Relaxed point defects in InTe (P2/m)

Each is one defect in a periodic cell, named by the atoms that it adds and removes. Nearby atoms may have rearranged, and its site needn't be the most stable one. Unless it was free, the lattice is the bulk crystal's, which may come from another functional.

One interstitial Te atom (In24Te25, charge -2), loosely relaxed in r2SCAN+rVV10:
49
Lattice="0.3698 0 -10.0164 0 -12.9031 0 -13.4621 0 0.0268" pbc="T T T"
Te -9.732 -8.372 -9.856
Te -9.612 -12.82 -9.734
Te -9.555 -4.134 -9.644
In -12.34 -12.829 -8.82
In -12.399 -8.515 -8.846
In -12.266 -4.309 -8.801
Te -5.991 -10.318 -8.445
Te -5.851 -2.175 -8.323
In -8.751 -10.537 -8.215
In -8.713 -6.363 -8.1
Te -5.92 -6.34 -8.048
In -8.576 -1.938 -7.983
Te -12.933 -10.664 -7.055
Te -12.819 -2.132 -7.051
Te -12.883 -6.416 -6.965
In -5.762 -8.59 -6.257
In -5.676 -4.141 -6.224
Te -2.775 -4.327 -6.051
Te -2.527 -0.058 -6.072
Te -2.881 -8.624 -6.038
In -10.276 -10.694 -5.89
In -10.269 -6.436 -5.822
In -10.251 -2.031 -5.782
Te -6.852 -11.903 -5.658
In -5.239 -1.261 -5.442
In -2.913 -10.851 -4.275
In -2.804 -6.465 -4.203
In -2.45 -2.178 -4.19
Te -10.681 -12.794 -3.957
Te -10.261 -8.573 -3.98
Te -10.256 -4.251 -3.999
In -7.375 -8.613 -3.926
In -7.376 -4.291 -3.944
In -7.905 -12.831 -3.323
Te -0.343 -10.71 -2.931
Te -0.234 -6.449 -2.942
Te -0.013 -2.193 -2.708
In -4.285 -2.142 -2.085
In -4.49 -10.793 -2.006
Te -7.212 -6.411 -2.013
In -4.418 -6.429 -1.966
Te -7.131 -2.252 -1.908
Te -7.284 -10.514 -1.77
In -0.844 -12.85 -1.106
In -0.9 -8.574 -1.132
In -0.81 -4.379 -1.049
Te -3.631 -8.617 -0.332
Te -3.556 -4.295 -0.278
Te -3.592 0.001 -0.291

One interstitial Te atom (In24Te25, charge -4), relaxed in r2SCAN+rVV10:
49
Lattice="0.3698 0 -10.0164 0 -12.9031 0 -13.4621 0 0.0268" pbc="T T T"
Te -9.547 -8.449 -9.864
Te -9.532 -0.222 -9.85
Te -9.37 -4.384 -9.401
In -8.076 -10.784 -9.162
In -12.245 -8.503 -8.9
In -12.237 -0.107 -8.91
In -12.144 -4.332 -8.833
Te -5.38 -10.808 -8.569
In -8.599 -2.064 -7.851
In -8.608 -6.733 -7.769
Te -5.834 -6.627 -7.751
Te -5.837 -2.115 -7.758
Te -12.864 -10.755 -7.27
Te -12.815 -2.204 -7.063
Te -12.811 -6.424 -7.025
Te -8.39 -10.553 -6.352
Te -2.365 -12.888 -6.065
In -5.44 -12.421 -5.977
Te -2.352 -8.584 -6.045
In -5.761 -4.369 -6.007
Te -2.854 -4.306 -6.043
In -5.41 -9.124 -5.921
In -10.283 -2.028 -5.658
In -10.296 -6.632 -5.584
In -10.879 -10.726 -5.27
In -2.812 -2.089 -4.267
In -2.683 -10.739 -4.246
In -2.821 -6.489 -4.245
In -7.727 -0.231 -4.184
In -7.624 -8.187 -4.084
Te -10.185 -4.304 -3.93
Te -10.86 -0.11 -3.689
Te -10.775 -8.52 -3.572
In -7.314 -4.313 -3.597
Te -0.299 -6.332 -2.907
Te -0.287 -2.277 -2.91
Te -0.203 -10.739 -2.765
Te -7.272 -10.704 -2.304
In -4.486 -10.733 -2.121
In -4.427 -6.431 -1.987
In -4.441 -2.127 -2.024
Te -7.185 -2.144 -1.753
Te -7.157 -6.34 -1.615
In -0.81 -0.097 -1.161
In -0.829 -8.492 -1.138
In -0.834 -4.298 -0.998
Te -3.523 -12.879 -0.395
Te -3.545 -8.596 -0.359
Te -3.585 -4.265 -0.287

One interstitial Te atom (In24Te25, charge +1, atomic moments summing to 0.6 μB), relaxed in r2SCAN+rVV10:
49
Lattice="0.3698 0 -10.0164 0 -12.9031 0 -13.4621 0 0.0268" pbc="T T T"
Te -9.572 -8.554 -9.815
Te -9.566 -4.329 -9.83
Te -9.587 -0.027 -8.955
In -12.315 -8.554 -8.867
In -12.304 -4.321 -8.871
In -12.491 -0.003 -8.607
In -8.756 -6.431 -8.067
Te -5.878 -10.709 -8.014
Te -5.936 -6.441 -7.982
Te -5.858 -2.192 -7.994
In -8.636 -10.386 -7.922
In -8.611 -2.538 -7.897
Te -12.973 -10.62 -6.96
Te -12.858 -6.436 -7.018
Te -12.952 -2.272 -6.947
In -5.592 -12.888 -6.188
Te -2.745 -12.876 -6.052
In -5.681 -8.569 -6.086
In -5.677 -4.32 -6.067
Te -2.827 -8.577 -6.011
Te -2.822 -4.303 -6.011
In -10.407 -10.44 -5.827
In -10.295 -6.439 -5.752
In -10.38 -2.49 -5.813
Te -9.98 -0.016 -4.455
In -2.764 -10.735 -4.17
In -2.761 -6.435 -4.159
In -2.791 -2.12 -4.198
In -7.363 -8.592 -3.798
Te -10.25 -8.529 -3.816
Te -10.254 -4.379 -3.776
In -7.367 -4.297 -3.78
In -7.139 -0.001 -3.848
Te -0.204 -10.742 -2.904
Te -0.191 -6.444 -2.936
Te -0.226 -2.124 -2.926
Te -7.175 -10.778 -1.952
In -4.342 -10.751 -1.903
Te -7.124 -6.447 -1.911
In -4.318 -6.443 -1.893
Te -7.147 -2.104 -1.936
In -4.323 -2.127 -1.898
Te -10.747 -0.411 -1.636
In -0.739 -12.88 -1.094
In -0.821 -8.578 -1.142
In -0.804 -4.298 -1.149
Te -3.518 -12.886 -0.208
Te -3.531 -8.598 -0.211
Te -3.515 -4.278 -0.22

One interstitial Te atom (In24Te25, charge +3, atomic moments summing to 0.6 μB), relaxed in r2SCAN+rVV10:
49
Lattice="0.3698 0 -10.0164 0 -12.9031 0 -13.4621 0 0.0268" pbc="T T T"
Te -9.529 -8.544 -9.77
Te -9.553 -4.303 -9.754
Te -9.523 -0.046 -9.777
In -12.229 -8.54 -8.863
In -12.225 -0.077 -8.871
In -12.261 -4.316 -8.819
Te -2.55 -10.847 -8.365
In -8.9 -10.746 -8.142
In -8.729 -2.176 -8.051
In -8.728 -6.414 -8.035
Te -5.909 -6.433 -7.995
Te -5.91 -2.153 -8.005
Te -6.088 -10.748 -7.892
Te -12.794 -10.762 -7.134
Te -12.913 -2.15 -7.066
Te -12.912 -6.465 -7.05
Te -2.924 -8.603 -6.051
In -5.819 -8.54 -6.093
In -5.786 -4.286 -6.112
In -5.831 -0.045 -6.098
Te -2.922 -0.01 -6.029
Te -2.912 -4.306 -5.869
In -10.338 -6.44 -5.795
In -10.331 -2.171 -5.804
In -10.305 -10.751 -5.693
In -2.707 -10.74 -4.219
In -2.625 -6.52 -4.106
In -2.602 -2.146 -4.117
Te -10.266 -8.575 -3.92
Te -10.312 -4.297 -3.929
Te -10.258 -0.026 -3.929
In -7.412 -12.893 -3.769
In -7.421 -8.568 -3.775
In -7.471 -4.297 -3.849
Te -0.122 -10.747 -3.091
Te -0.09 -6.442 -2.973
Te -0.078 -2.197 -2.95
In -4.392 -10.67 -2.067
In -4.448 -6.395 -1.96
In -4.466 -2.261 -1.983
Te -7.167 -10.727 -1.904
Te -7.214 -6.413 -1.908
Te -7.216 -2.156 -1.913
In -0.566 -12.864 -1.24
In -0.595 -8.643 -1.218
In -0.733 -4.324 -1.126
Te -3.38 -12.838 -0.425
Te -3.391 -8.609 -0.311
Te -3.518 -4.32 -0.291

One interstitial Te atom (In24Te25, charge -1, atomic moments summing to 0.6 μB), relaxed in r2SCAN+rVV10:
49
Lattice="0.3698 0 -10.0164 0 -12.9031 0 -13.4621 0 0.0268" pbc="T T T"
Te -9.703 -8.41 -9.814
Te -9.58 -12.804 -9.704
Te -9.54 -4.146 -9.637
In -12.389 -8.511 -8.854
In -12.321 -12.833 -8.844
In -12.26 -4.303 -8.817
Te -5.96 -10.38 -8.396
Te -5.872 -2.256 -8.335
In -8.719 -10.55 -8.144
In -8.732 -6.377 -8.072
Te -5.931 -6.397 -8.025
In -8.627 -1.95 -7.96
Te -12.92 -10.673 -7.069
Te -12.815 -2.126 -7.067
Te -12.9 -6.404 -6.986
In -5.771 -8.643 -6.217
In -5.68 -4.229 -6.218
Te -2.887 -8.622 -6.055
Te -2.786 -4.331 -6.082
Te -2.443 -0.023 -6.097
In -10.306 -10.679 -5.85
In -10.303 -6.434 -5.805
In -5.087 -1.102 -5.831
In -10.277 -2.021 -5.748
Te -6.871 -11.988 -5.562
In -2.9 -10.816 -4.262
In -2.781 -6.473 -4.218
In -2.552 -2.191 -4.223
Te -10.247 -4.243 -3.982
Te -10.682 -12.791 -3.916
Te -10.287 -8.557 -3.942
In -7.406 -8.6 -3.895
In -7.382 -4.247 -3.938
In -7.938 -12.834 -3.21
Te -0.221 -6.442 -2.956
Te -0.335 -10.699 -2.945
Te -0.109 -2.19 -2.789
In -4.302 -2.117 -2.055
In -4.493 -10.775 -2.003
Te -7.195 -6.374 -2.033
In -4.399 -6.432 -1.991
Te -7.134 -2.258 -1.872
Te -7.283 -10.498 -1.733
In -0.834 -12.846 -1.131
In -0.893 -8.562 -1.14
In -0.797 -4.367 -1.074
Te -3.583 -12.886 -0.295
Te -3.627 -8.606 -0.333
Te -3.55 -4.285 -0.312

One interstitial Te atom (In24Te25, charge -3, atomic moments summing to 0.6 μB), loosely relaxed in r2SCAN+rVV10:
49
Lattice="0.3698 0 -10.0164 0 -12.9031 0 -13.4621 0 0.0268" pbc="T T T"
Te -9.67 -8.442 -9.876
Te -9.567 -0.328 -9.876
Te -9.441 -4.542 -9.391
In -8.012 -10.823 -9.202
In -12.294 -8.555 -8.853
In -12.214 -0.131 -8.909
In -12.188 -4.335 -8.773
Te -5.256 -10.914 -8.245
Te -5.867 -2.402 -7.988
In -8.653 -2.224 -7.985
In -8.675 -6.932 -7.686
Te -5.879 -6.799 -7.715
Te -12.933 -10.824 -7.229
Te -12.915 -6.448 -7.009
Te -12.814 -2.166 -6.99
Te -8.462 -10.259 -6.372
In -5.572 -0.053 -6.329
Te -2.844 -4.348 -6.051
Te -2.387 -8.598 -6.037
In -5.74 -4.53 -6.021
Te -2.695 -0.048 -6.029
In -5.427 -9.122 -5.76
In -10.24 -2.127 -5.737
In -10.414 -6.629 -5.558
In -10.945 -10.648 -5.26
In -7.447 -12.398 -4.27
In -2.782 -10.728 -4.247
In -2.804 -6.51 -4.22
In -2.683 -2.198 -4.206
In -7.676 -8.022 -3.996
Te -10.222 -4.305 -3.907
Te -10.289 -0.069 -3.8
In -7.348 -4.281 -3.676
Te -10.806 -8.504 -3.497
Te -0.128 -2.194 -2.925
Te -0.258 -10.791 -2.837
Te -0.306 -6.322 -2.846
Te -7.129 -1.838 -2.209
Te -7.211 -10.49 -2.133
In -4.409 -10.675 -2.003
In -4.439 -6.386 -1.986
In -4.374 -2.124 -2.044
Te -7.154 -6.128 -1.537
In -0.808 -8.546 -1.133
In -0.813 -0.077 -1.129
In -0.792 -4.217 -1.003
Te -3.536 -12.887 -0.357
Te -3.542 -8.522 -0.316
Te -3.554 -4.233 -0.281

One interstitial Te atom (In24Te25, charge -5, atomic moments summing to 0.6 μB), loosely relaxed in r2SCAN+rVV10:
49
Lattice="0.3698 0 -10.0164 0 -12.9031 0 -13.4621 0 0.0268" pbc="T T T"
Te -9.649 -8.38 -9.908
Te -9.623 -0.28 -9.885
In -7.871 -10.766 -9.373
Te -9.361 -4.378 -9.349
In -12.279 -8.486 -8.898
In -12.265 -0.138 -8.907
In -12.132 -4.319 -8.801
Te -5.125 -10.757 -8.332
In -8.629 -2.003 -7.87
In -8.651 -6.776 -7.797
Te -5.868 -6.6 -7.732
Te -5.853 -2.08 -7.726
Te -12.839 -10.762 -7.27
Te -12.84 -6.409 -7.012
Te -12.814 -2.21 -7.022
Te -8.304 -10.638 -6.435
Te -2.874 -4.303 -6.054
Te -2.325 -8.562 -6.035
In -5.788 -4.344 -5.99
Te -2.322 -0.02 -6.048
In -5.385 -12.438 -5.901
In -5.381 -9.053 -5.863
In -10.309 -6.644 -5.593
In -10.255 -1.994 -5.632
In -10.773 -10.75 -5.337
In -2.642 -10.744 -4.275
In -2.79 -2.11 -4.255
In -2.792 -6.472 -4.238
In -7.721 -0.278 -4.211
In -7.694 -8.201 -4.146
Te -10.201 -4.31 -3.935
Te -10.869 -0.075 -3.674
Te -10.84 -8.558 -3.616
In -7.34 -4.327 -3.576
Te -0.295 -6.329 -2.852
Te -0.284 -2.276 -2.872
Te -0.206 -10.749 -2.737
Te -7.265 -10.721 -2.37
In -4.482 -10.725 -2.189
In -4.46 -2.133 -2.051
In -4.445 -6.42 -2.02
Te -7.199 -2.158 -1.735
Te -7.174 -6.377 -1.626
In -0.88 -8.512 -1.113
In -0.869 -0.089 -1.128
In -0.831 -4.289 -0.957
Te -3.607 -12.871 -0.415
Te -3.616 -8.594 -0.384
Te -3.598 -4.266 -0.292

In in place of one Te atom (In25Te23, charge +1), relaxed in r2SCAN+rVV10:
48
Lattice="0.3698 0 -10.0164 0 -12.9031 0 -13.4621 0 0.0268" pbc="T T T"
Te -9.683 -8.693 -9.676
Te -9.516 -4.264 -9.688
In -12.286 -4.224 -8.863
In -11.814 -12.541 -8.824
In -12.421 -8.508 -8.79
In -9.185 -11.115 -8.104
Te -6.281 -10.855 -8.093
Te -5.901 -2.194 -8.113
In -8.788 -6.561 -8.02
Te -5.983 -6.548 -8.026
In -8.661 -2.348 -7.769
Te -12.822 -1.908 -7.236
Te -13.073 -10.637 -7.006
Te -12.934 -6.311 -7.01
In -5.671 -0.02 -6.255
In -5.876 -8.736 -6.162
In -5.694 -4.368 -6.196
Te -2.829 -12.884 -6.065
Te -3 -8.662 -6.031
Te -2.845 -4.3 -6.044
In -10.377 -6.416 -5.76
In -10.492 -10.538 -5.719
In -10.494 -2.066 -5.691
In -2.814 -10.78 -4.15
In -2.85 -6.473 -4.209
In -2.694 -2.12 -4.211
In -7.287 -12.897 -3.953
Te -10.197 -12.817 -3.897
In -7.366 -4.378 -3.911
Te -10.237 -4.247 -3.922
In -7.465 -8.66 -3.805
Te -10.325 -8.475 -3.801
Te -0.215 -10.667 -2.965
Te -0.263 -6.444 -2.982
Te -0.115 -2.118 -2.931
Te -6.965 -2.176 -2.09
Te -7.191 -6.463 -1.972
Te -7.156 -10.861 -1.937
In -4.373 -6.457 -1.915
In -4.115 -2.105 -1.852
In -4.301 -10.829 -1.823
In -0.762 -4.297 -1.17
In -0.511 -12.815 -1.096
In -0.853 -8.552 -1.125
In -9.53 -0.743 -0.841
Te -3.595 -8.601 -0.212
Te -3.486 -4.334 -0.216
Te -3.289 -12.901 -0.122

In in place of one Te atom (In25Te23, charge +3), relaxed in r2SCAN+rVV10:
48
Lattice="0.3698 0 -10.0164 0 -12.9031 0 -13.4621 0 0.0268" pbc="T T T"
Te -9.627 -0.018 -9.804
Te -9.551 -4.362 -9.697
Te -9.537 -8.613 -9.62
In -12.274 -8.561 -8.767
In -12.292 -4.327 -8.789
In -12.32 0 -8.762
In -8.634 -10.862 -8.151
In -8.612 -2.119 -8.236
Te -5.864 -10.709 -8.077
Te -5.846 -2.228 -8.081
Te -5.889 -6.46 -8.025
In -8.686 -6.454 -7.943
Te -12.881 -10.738 -6.959
Te -12.896 -6.441 -6.953
Te -12.864 -2.145 -6.928
In -5.481 -0.013 -6.369
Te -2.654 -12.901 -6.098
In -5.668 -8.579 -6.128
In -5.648 -4.342 -6.126
Te -2.801 -8.605 -6.014
Te -2.786 -4.307 -6.009
In -10.202 -2.476 -5.999
In -10.234 -10.626 -5.892
In -10.33 -6.461 -5.715
In -11.897 -12.828 -4.286
In -2.822 -10.779 -4.216
In -2.748 -6.457 -4.156
In -2.759 -2.114 -4.217
Te -10.253 -8.673 -3.89
In -7.356 -8.602 -3.854
Te -10.231 -4.257 -3.859
In -7.334 -4.34 -3.853
In -6.776 -0.004 -3.858
Te -0.172 -6.441 -2.887
Te -0.271 -10.797 -2.833
Te -0.191 -2.08 -2.849
Te -7.205 -10.811 -2.024
Te -7.18 -6.466 -1.955
Te -7.179 -2.115 -2.039
In -4.35 -10.777 -1.908
In -4.366 -6.467 -1.925
In -4.326 -2.134 -1.935
In -0.82 -4.349 -1.071
In -0.805 -8.531 -1.041
In -0.898 0 -0.982
Te -3.558 -4.286 -0.254
Te -3.558 -8.623 -0.235
Te -3.624 -0.007 -0.182

In in place of one Te atom (In25Te23, charge -1), relaxed in r2SCAN+rVV10:
48
Lattice="0.3698 0 -10.0164 0 -12.9031 0 -13.4621 0 0.0268" pbc="T T T"
Te -9.794 -8.425 -9.982
Te -9.781 -0.182 -9.984
Te -9.628 -4.3 -9.785
In -8.508 -10.748 -8.988
In -12.375 -12.892 -8.754
In -12.32 -4.303 -8.778
In -12.384 -8.613 -8.747
In -8.744 -6.466 -8.153
In -8.745 -2.135 -8.155
Te -5.931 -6.352 -8.016
Te -5.933 -2.257 -8.032
In -6.091 -10.743 -7.771
Te -12.888 -6.436 -6.961
Te -12.884 -2.165 -6.966
Te -12.537 -10.75 -6.911
In -9.675 -10.759 -6.235
In -5.661 -8.539 -6.2
In -5.617 -0.056 -6.234
In -5.759 -4.293 -6.072
Te -2.762 -8.571 -5.955
Te -2.728 -0.037 -5.958
In -10.259 -6.472 -5.854
Te -2.879 -4.302 -5.913
In -10.255 -2.156 -5.855
Te -10.085 -12.81 -4.191
Te -10.103 -8.71 -4.178
In -2.803 -10.752 -4.149
In -2.788 -6.469 -4.081
In -2.786 -2.132 -4.08
Te -10.253 -4.313 -4.005
In -7.264 -8.469 -3.871
In -7.238 -0.143 -3.904
In -7.399 -4.303 -3.768
Te -0.275 -10.753 -2.794
Te -0.239 -6.49 -2.785
Te -0.233 -2.122 -2.791
Te -7.219 -10.762 -2.095
In -4.434 -10.764 -1.918
Te -7.22 -6.414 -1.856
In -4.418 -6.447 -1.853
Te -7.219 -2.179 -1.867
In -4.419 -2.167 -1.852
In -0.93 -12.882 -0.995
In -0.94 -8.628 -0.986
In -0.833 -4.301 -1.041
Te -3.69 -12.88 -0.155
Te -3.706 -8.638 -0.155
Te -3.561 -4.304 -0.168

In in place of one Te atom (In25Te23, charge -3), loosely relaxed in r2SCAN+rVV10:
48
Lattice="0.3698 0 -10.0164 0 -12.9031 0 -13.4621 0 0.0268" pbc="T T T"
Te -9.476 -8.67 -9.754
Te -9.459 -4.265 -9.693
Te -9.443 0 -9.679
In -12.195 -8.614 -8.937
In -12.186 -4.319 -8.917
In -12.188 -0.006 -8.938
In -8.726 -6.493 -8.099
Te -5.94 -10.827 -7.973
Te -5.906 -6.468 -8.024
Te -5.937 -2.101 -7.982
In -8.836 -10.764 -7.77
In -8.823 -2.12 -7.769
Te -12.844 -10.749 -7.211
Te -12.851 -2.163 -7.211
Te -12.821 -6.472 -7.137
In -5.743 -8.661 -6.173
In -5.732 -4.261 -6.177
Te -2.854 -8.604 -6.093
Te -2.842 -4.306 -6.1
Te -2.757 -0.006 -6.108
In -5.726 -0.012 -5.91
In -10.252 -6.506 -5.814
In -10.43 -1.675 -5.45
In -10.42 -11.248 -5.423
In -2.774 -10.773 -4.264
In -2.785 -6.45 -4.255
In -2.783 -2.138 -4.265
Te -10.231 -4.317 -4.068
Te -10.231 -8.606 -3.978
In -7.397 -8.661 -3.862
In -7.4 -4.249 -3.878
In -7.9 0 -3.919
Te -0.189 -6.46 -3.078
Te -0.199 -10.736 -3.03
Te -0.207 -2.19 -3.03
In -10.805 -0.03 -3.039
In -4.348 -10.763 -1.997
In -4.332 -6.451 -1.975
Te -7.129 -6.445 -2.033
In -4.359 -2.152 -1.997
Te -7.112 -10.735 -1.943
Te -7.127 -2.177 -1.948
In -0.731 -8.566 -1.204
In -0.714 -4.352 -1.197
In -0.714 -0.01 -1.211
Te -3.471 -8.599 -0.308
Te -3.46 -4.305 -0.309
Te -3.469 -0.006 -0.323

In in place of one Te atom (In25Te23, charge +2, atomic moments summing to 0.6 μB), loosely relaxed in r2SCAN+rVV10:
48
Lattice="0.3698 0 -10.0164 0 -12.9031 0 -13.4621 0 0.0268" pbc="T T T"
Te -9.623 -12.898 -9.87
Te -9.54 -8.561 -9.702
Te -9.538 -4.337 -9.688
In -12.276 -4.378 -8.789
In -12.298 0.001 -8.769
In -12.228 -8.629 -8.718
In -8.631 -2.07 -8.271
In -8.682 -10.787 -8.189
Te -5.875 -10.719 -8.07
Te -5.865 -2.167 -8.058
In -8.684 -6.46 -7.964
Te -5.887 -6.459 -8.016
Te -12.845 -2.175 -6.983
Te -12.871 -6.475 -6.942
Te -12.576 -10.818 -6.844
In -5.601 -12.878 -6.246
Te -2.734 -12.893 -6.076
In -5.64 -8.594 -6.13
In -5.657 -4.314 -6.14
Te -2.769 -8.611 -6.049
Te -2.791 -4.297 -6.037
In -10.17 -2.417 -5.962
In -10.307 -6.505 -5.726
In -9.817 -11.024 -5.623
In -11.924 -0.022 -4.263
In -2.776 -10.75 -4.21
In -2.722 -6.46 -4.187
In -2.786 -2.128 -4.214
In -7.47 -12.73 -4.086
Te -10.174 -8.717 -3.945
Te -10.232 -4.277 -3.878
In -7.315 -8.559 -3.824
In -7.334 -4.29 -3.841
Te -0.163 -6.481 -2.883
Te -0.222 -10.791 -2.801
Te -0.243 -2.154 -2.785
Te -7.254 -1.991 -2.145
Te -7.17 -10.75 -2.003
In -4.41 -2.092 -1.977
In -4.349 -10.767 -1.938
In -4.345 -6.452 -1.948
Te -7.15 -6.41 -1.939
In -0.799 -8.538 -0.98
In -0.843 -4.403 -1.034
In -0.903 -0.006 -0.967
Te -3.581 -4.26 -0.281
Te -3.63 -12.901 -0.217
Te -3.553 -8.599 -0.245

In in place of one Te atom (In25Te23, charge -2, atomic moments summing to 0.5 μB), loosely relaxed in r2SCAN+rVV10:
48
Lattice="0.3698 0 -10.0164 0 -12.9031 0 -13.4621 0 0.0268" pbc="T T T"
Te -9.483 -8.669 -9.674
Te -9.456 -4.282 -9.678
Te -9.487 -0.009 -9.731
In -12.223 -8.575 -8.906
In -12.189 -4.286 -8.884
In -12.235 -0.014 -8.948
In -8.725 -6.475 -8.022
Te -5.906 -6.474 -8.015
Te -5.894 -2.129 -7.995
Te -5.961 -10.85 -7.945
In -8.751 -2.117 -7.87
In -8.815 -10.818 -7.821
Te -12.951 -10.744 -7.238
Te -12.816 -2.132 -7.153
Te -12.844 -6.436 -7.102
In -5.727 -8.655 -6.16
In -5.704 -4.278 -6.164
Te -2.76 -12.897 -6.113
Te -2.848 -8.599 -6.086
Te -2.818 -4.3 -6.094
In -5.711 -0.06 -5.915
In -10.299 -6.446 -5.758
In -10.552 -11.273 -5.622
In -10.302 -1.571 -5.577
In -2.791 -10.767 -4.259
In -2.729 -2.123 -4.269
In -2.781 -6.442 -4.246
Te -10.212 -4.174 -4.061
Te -10.252 -8.705 -4.043
In -7.407 -8.7 -3.877
In -7.372 -4.273 -3.864
In -7.826 -0.172 -3.884
Te -0.188 -6.452 -3.054
In -10.78 -12.784 -3.007
Te -0.223 -10.716 -2.998
Te -0.146 -2.145 -3.016
Te -7.163 -10.807 -1.986
In -4.382 -10.784 -2.002
Te -7.165 -6.49 -2.043
In -4.355 -6.456 -1.982
In -4.298 -2.159 -1.995
Te -7.067 -2.245 -1.889
In -0.762 -12.897 -1.206
In -0.766 -8.547 -1.175
In -0.688 -4.33 -1.191
Te -3.517 -8.613 -0.316
Te -3.439 -4.321 -0.315
Te -3.49 -0.001 -0.305

Te in place of one In atom (In23Te25, charge +1), relaxed in r2SCAN+rVV10:
48
Lattice="0.3698 0 -10.0164 0 -12.9031 0 -13.4621 0 0.0268" pbc="T T T"
Te -9.545 -8.581 -9.797
Te -9.562 -4.331 -9.79
In -12.271 -8.493 -8.923
In -12.283 -4.419 -8.892
Te -12.11 -0.019 -8.648
In -8.796 -10.822 -8.205
In -8.801 -2.073 -8.219
In -8.695 -6.454 -8.081
Te -5.975 -10.764 -8.011
Te -5.882 -6.457 -8.005
Te -5.98 -2.142 -8.012
Te -13.065 -10.599 -7.098
Te -13.089 -2.326 -7.051
Te -12.856 -6.471 -6.99
In -5.693 -8.615 -6.138
In -5.691 -4.288 -6.139
In -5.747 0 -6.13
Te -2.865 -12.895 -5.97
Te -2.82 -8.649 -5.959
Te -2.815 -4.247 -5.987
In -10.384 -10.762 -5.92
In -10.392 -2.139 -5.937
In -10.251 -6.462 -5.814
In -2.802 -6.435 -4.183
In -2.766 -10.781 -4.083
In -2.765 -2.118 -4.099
Te -10.306 -0.003 -4.06
Te -10.216 -8.649 -4.02
Te -10.207 -4.249 -4.044
In -7.42 -12.901 -3.854
In -7.343 -8.616 -3.845
In -7.341 -4.276 -3.845
Te -0.21 -6.45 -2.996
Te -0.159 -10.764 -2.804
Te -0.16 -2.147 -2.8
Te -7.145 -10.758 -1.959
Te -7.197 -6.441 -1.984
Te -7.149 -2.128 -1.953
In -4.387 -6.441 -1.926
In -4.33 -10.78 -1.816
In -4.331 -2.125 -1.828
In -0.847 -8.518 -1.137
In -0.841 -4.381 -1.123
In -0.846 0.001 -1.089
Te -3.556 -8.567 -0.205
Te -3.556 -4.319 -0.198
Te -9.767 -12.896 -0.109
Te -3.472 -0.003 -0.055

Te in place of one In atom (In23Te25, charge +3), relaxed in r2SCAN+rVV10:
48
Lattice="0.3698 0 -10.0164 0 -12.9031 0 -13.4621 0 0.0268" pbc="T T T"
Te -9.547 -4.293 -9.769
Te -9.416 -12.841 -9.67
Te -9.42 -8.68 -9.691
In -12.274 -8.496 -8.916
In -12.316 -4.299 -8.916
In -12.267 -0.11 -8.912
Te -5.898 -6.431 -8.073
Te -5.894 -2.173 -8.071
Te -6.072 -10.752 -8.029
In -8.683 -6.344 -7.967
Te -8.881 -10.744 -7.875
In -8.678 -2.258 -7.945
Te -12.818 -10.751 -7.227
Te -12.898 -6.438 -7.069
Te -12.897 -2.161 -7.063
Te -2.848 -12.882 -6.156
Te -2.844 -8.616 -6.157
In -5.698 -8.502 -6.141
In -5.661 -4.297 -6.141
Te -2.809 -4.297 -6.12
In -5.702 -0.094 -6.14
In -10.374 -6.427 -5.785
In -10.378 -2.195 -5.773
In -11.409 -10.764 -4.798
In -2.86 -10.746 -4.312
In -2.788 -6.446 -4.282
In -2.794 -2.14 -4.278
Te -10.232 -4.313 -3.919
In -7.353 -4.304 -3.856
In -7.306 -12.889 -3.825
In -7.294 -8.616 -3.821
Te -10.183 -8.472 -3.812
Te -10.191 -0.151 -3.797
Te -0.192 -6.424 -3.064
Te -0.197 -2.174 -3.063
Te -0.265 -10.753 -2.974
Te -7.082 -10.751 -1.956
Te -7.135 -6.452 -1.971
In -4.313 -6.455 -1.979
In -4.32 -2.153 -1.975
Te -7.14 -2.144 -1.975
In -4.26 -10.755 -1.938
In -0.758 -8.484 -1.23
In -0.805 -4.297 -1.226
In -0.756 -0.112 -1.223
Te -3.454 -8.592 -0.276
Te -3.515 -4.3 -0.298
Te -3.453 -0.01 -0.275

Te in place of one In atom (In23Te25, charge -1), relaxed in r2SCAN+rVV10:
48
Lattice="0.3698 0 -10.0164 0 -12.9031 0 -13.4621 0 0.0268" pbc="T T T"
Te -9.679 -8.585 -9.739
Te -9.616 -4.285 -9.745
Te -11.887 -0.632 -9.133
In -12.342 -4.187 -8.782
In -12.377 -8.679 -8.655
In -8.834 -1.996 -8.228
In -8.846 -10.801 -8.14
In -8.794 -6.448 -8.077
Te -5.997 -10.729 -7.985
Te -5.968 -6.449 -8.048
Te -5.996 -2.145 -7.971
Te -12.907 -6.392 -7.02
Te -13.183 -2.253 -6.864
Te -13.09 -10.55 -6.725
In -5.736 -12.876 -6.129
In -5.692 -8.564 -6.138
In -5.724 -4.327 -6.145
Te -2.868 -12.877 -6.035
Te -2.836 -8.598 -5.993
Te -2.869 -4.323 -6.027
In -10.479 -2.065 -5.954
In -10.474 -10.79 -5.894
In -10.341 -6.456 -5.806
In -2.678 -10.755 -4.15
In -2.802 -2.142 -4.212
In -2.765 -6.449 -4.144
Te -10.205 -4.219 -4.067
Te -10.18 -8.628 -4.001
Te -10.252 -0.001 -3.999
In -7.345 -8.554 -3.865
In -7.359 -4.285 -3.855
In -7.394 -12.886 -3.85
Te -0.227 -2.203 -3.002
Te -0.198 -6.486 -2.885
Te -0.126 -10.762 -2.823
Te -7.075 -10.712 -1.996
Te -7.186 -6.417 -1.957
Te -7.113 -2.14 -1.973
In -4.262 -10.767 -1.893
In -4.372 -6.452 -1.905
In -4.304 -2.134 -1.903
In -0.705 -0.079 -1.156
In -0.775 -4.295 -1.114
In -0.777 -8.595 -1.011
Te -3.567 -8.589 -0.206
Te -3.539 -4.299 -0.232
Te -3.401 -0.015 -0.175
Te -9.54 -12.789 -0.127
